Relaxed structures: Zr5C3Sn2

One point defect at a time was put into Zr5C3Sn2: Zr vacancy (site 2 of 3); Zr vacancy (site 3 of 3). The perfect cell has 30 atoms. Its lattice was held, and the atoms relaxed.

Zr5C3Sn2 (P-1), relaxed in r2SCAN:
{"group": "P-1", "cell": {"a": 3.374, "b": 3.374, "c": 17.418, "alpha": 84.51, "beta": 84.51, "gamma": 60.02}, "sites": [["C", "1h", 0.5, 0.5, 0.5], ["C", "2i", 0.3603, 0.3601, 0.9192], ["Sn", "2i", 0.0964, 0.0959, 0.7118], ["Zr", "1a", 0, 0, 0], ["Zr", "2i", 0.1908, 0.1901, 0.4284], ["Zr", "2i", 0.2837, 0.2843, 0.1486]]}

Zr5C3Sn2 (P-1), relaxed in PBEsol:
{"group": "P-1", "cell": {"a": 3.342, "b": 3.342, "c": 17.294, "alpha": 84.53, "beta": 84.53, "gamma": 60.02}, "sites": [["C", "1h", 0.5, 0.5, 0.5], ["C", "2i", 0.3601, 0.36, 0.9196], ["Sn", "2i", 0.0964, 0.0958, 0.7119], ["Zr", "1a", 0, 0, 0], ["Zr", "2i", 0.1907, 0.1902, 0.4283], ["Zr", "2i", 0.2839, 0.2843, 0.1485]]}

A neutral Zr vacancy (site 2 of 3) in Zr5C3Sn2 (P-1), 30-atom cell, relaxed in r2SCAN:
29
Lattice="-5.0611 2.922 -0.0042 -5.0622 -2.924 -0.0021 1.6984 0.9683 17.3121" pbc="T T T"
Zr -6.75 -0.003 0.014
Zr -3.374 0.001 0.011
Zr -5.059 2.921 0.009
C -5.063 -0.975 1.412
C -6.748 1.945 1.409
C -3.372 1.949 1.409
Zr -3.378 -1.948 2.577
Zr -5.058 0.975 2.575
Zr -1.687 0.971 2.577
Sn -6.747 -0.003 4.964
Sn -3.372 -0.002 5.027
Sn 0.003 -0.002 5.029
Zr -8.355 0.926 7.435
Zr -5.134 0.926 7.438
Zr -1.682 1.06 7.44
C -4.935 -1.049 8.592
C -1.683 -0.835 8.593
C -3.493 1.874 8.59
Zr -3.371 -0.003 9.859
Zr 0.004 -0.003 9.862
Sn -8.411 0.959 12.287
Sn -5.067 0.96 12.292
Sn -1.678 0.985 12.294
Zr -6.736 -0.008 14.74
Zr -3.363 -0.007 14.765
Zr -5.049 2.915 14.763
C -5.05 -0.983 15.92
C -1.676 -0.98 15.922
C -3.362 1.941 15.92

A neutral Zr vacancy (site 2 of 3) in Zr5C3Sn2 (P-1), 30-atom cell, relaxed in PBEsol:
29
Lattice="-5.013 2.8942 -0.0043 -5.014 -2.896 -0.0021 1.6823 0.959 17.1894" pbc="T T T"
Zr -6.686 -0.002 0.012
Zr -3.342 0.001 0.009
Zr -5.011 2.893 0.007
C -5.015 -0.965 1.393
C -6.684 1.927 1.391
C -3.34 1.93 1.391
Zr -3.346 -1.929 2.555
Zr -5.01 0.966 2.553
Zr -1.671 0.961 2.555
Sn -6.683 -0.003 4.932
Sn -3.34 -0.002 4.991
Sn 0.003 -0.002 4.993
Zr -8.279 0.92 7.386
Zr -5.081 0.92 7.389
Zr -1.666 1.046 7.39
C -4.901 -1.031 8.539
C -1.667 -0.842 8.54
C -3.446 1.864 8.537
Zr -3.338 -0.003 9.795
Zr 0.004 -0.003 9.797
Sn -8.325 0.946 12.195
Sn -5.025 0.948 12.2
Sn -1.662 0.982 12.202
Zr -6.672 -0.007 14.638
Zr -3.331 -0.007 14.659
Zr -5.001 2.887 14.657
C -5.001 -0.974 15.811
C -1.66 -0.971 15.813
C -3.331 1.923 15.811

A neutral Zr vacancy (site 3 of 3) in Zr5C3Sn2 (P-1), 30-atom cell, relaxed in r2SCAN:
29
Lattice="-5.0611 2.922 -0.0042 -5.0622 -2.924 -0.0021 1.6984 0.9683 17.3121" pbc="T T T"
C -5.061 -0.976 1.426
C -6.747 1.946 1.424
C -3.373 1.947 1.374
Zr -3.375 -1.938 2.588
Zr -5.07 0.967 2.586
Zr -1.676 0.967 2.588
Sn -6.754 -0.008 4.971
Sn -3.371 0.007 4.975
Sn -5.05 2.915 4.973
Zr -8.428 0.969 7.379
Zr -5.06 0.969 7.381
Zr -1.682 0.975 7.383
C -5.058 -0.978 8.62
C -1.683 -0.977 8.622
C -3.37 1.945 8.621
Zr -3.371 -0.004 9.848
Zr 0.003 -0.002 9.85
Zr -6.745 -0.003 9.88
Sn -3.37 -1.955 12.313
Sn -5.054 0.97 12.313
Sn -1.683 0.971 12.315
Zr -3.362 -0.007 14.799
Zr -5.048 2.915 14.797
C -4.912 -1.062 15.969
C -1.675 -0.822 15.971
C -3.5 1.862 15.969
Zr -8.385 0.944 17.29
Zr -5.087 0.945 17.294
Zr -1.675 1.011 17.295

A neutral Zr vacancy (site 3 of 3) in Zr5C3Sn2 (P-1), 30-atom cell, relaxed in PBEsol:
29
Lattice="-5.013 2.8942 -0.0043 -5.014 -2.896 -0.0021 1.6823 0.959 17.1894" pbc="T T T"
C -5.012 -0.967 1.403
C -6.683 1.928 1.4
C -3.341 1.929 1.358
Zr -3.342 -1.921 2.566
Zr -5.021 0.958 2.564
Zr -1.661 0.958 2.566
Sn -6.688 -0.007 4.934
Sn -3.339 0.005 4.938
Sn -5.003 2.889 4.936
Zr -8.348 0.96 7.33
Zr -5.011 0.96 7.332
Zr -1.666 0.965 7.334
C -5.009 -0.969 8.565
C -1.667 -0.967 8.567
C -3.338 1.927 8.565
Zr -6.68 -0.003 9.813
Zr -3.338 -0.003 9.786
Zr 0.003 -0.002 9.788
Sn -8.342 0.954 12.234
Sn -5.016 0.955 12.238
Sn -1.666 0.972 12.241
Zr -3.33 -0.007 14.687
Zr -5 2.887 14.685
C -4.879 -1.044 15.851
C -1.659 -0.831 15.852
C -3.452 1.852 15.85
Zr -8.307 0.936 17.167
Zr -5.036 0.937 17.171
Zr -1.658 0.999 17.172
